Relaxed surfaces of TaIrMgNa (P4/nmm)

Miller indices refer to the conventional cell with roughly a = 3.2 Å, c = 16.0 Å. A slab's termination, or an adsorbate's site, needn't be the most stable one. Unless it was free, the lattice is the bulk crystal's, which may come from another functional.

A (001) slab (2 Ir, 2 Mg, 2 Na and 2 Ta atoms), relaxed in r2SCAN:
8
Lattice="3.1181 0 0 0 3.1181 0 0 0 29.0615" pbc="T T F"
Na 2.339 2.339 7.639
Mg 0.78 0.78 10.361
Ir 2.339 2.339 12.063
Ta 0.78 0.78 13.585
Ta 2.339 2.339 15.477
Ir 0.78 0.78 16.998
Mg 2.339 2.339 18.7
Na 0.78 0.78 21.423

A (104) slab (8 Ir, 8 Mg, 8 Na and 8 Ta atoms), relaxed in r2SCAN:
32
Lattice="3.1181 0 0 0 19.664 0 0 0 26.8537" pbc="T T F"
Na 0.78 8.463 7.574
Ir 0.78 13.991 7.601
Mg 2.339 11.441 7.675
Ta 0.78 15.872 9.224
Ta 2.339 13.564 9.612
Na 0.78 5.942 10.209
Ir 0.78 11.438 10.15
Na 2.339 2.159 10.407
Mg 2.339 9.176 10.511
Mg 0.78 18.65 10.994
Ir 2.339 16.433 11.366
Ta 0.78 14.334 11.955
Ta 2.339 11.876 12.26
Ir 0.78 9.749 12.773
Na 0.78 4.167 13.219
Mg 2.339 7.479 13.193
Na 2.339 0.664 13.634
Mg 0.78 17.016 13.661
Ir 2.339 14.745 14.081
Ta 0.78 12.619 14.594
Ta 2.339 10.161 14.899
Ir 0.78 8.062 15.488
Mg 2.339 5.845 15.859
Mg 0.78 15.319 16.343
Na 0.78 2.672 16.447
Na 2.339 18.553 16.645
Ir 2.339 13.057 16.703
Ta 0.78 10.931 17.241
Ta 2.339 8.623 17.629
Mg 0.78 13.054 19.178
Ir 2.339 10.504 19.253
Na 2.339 16.032 19.28
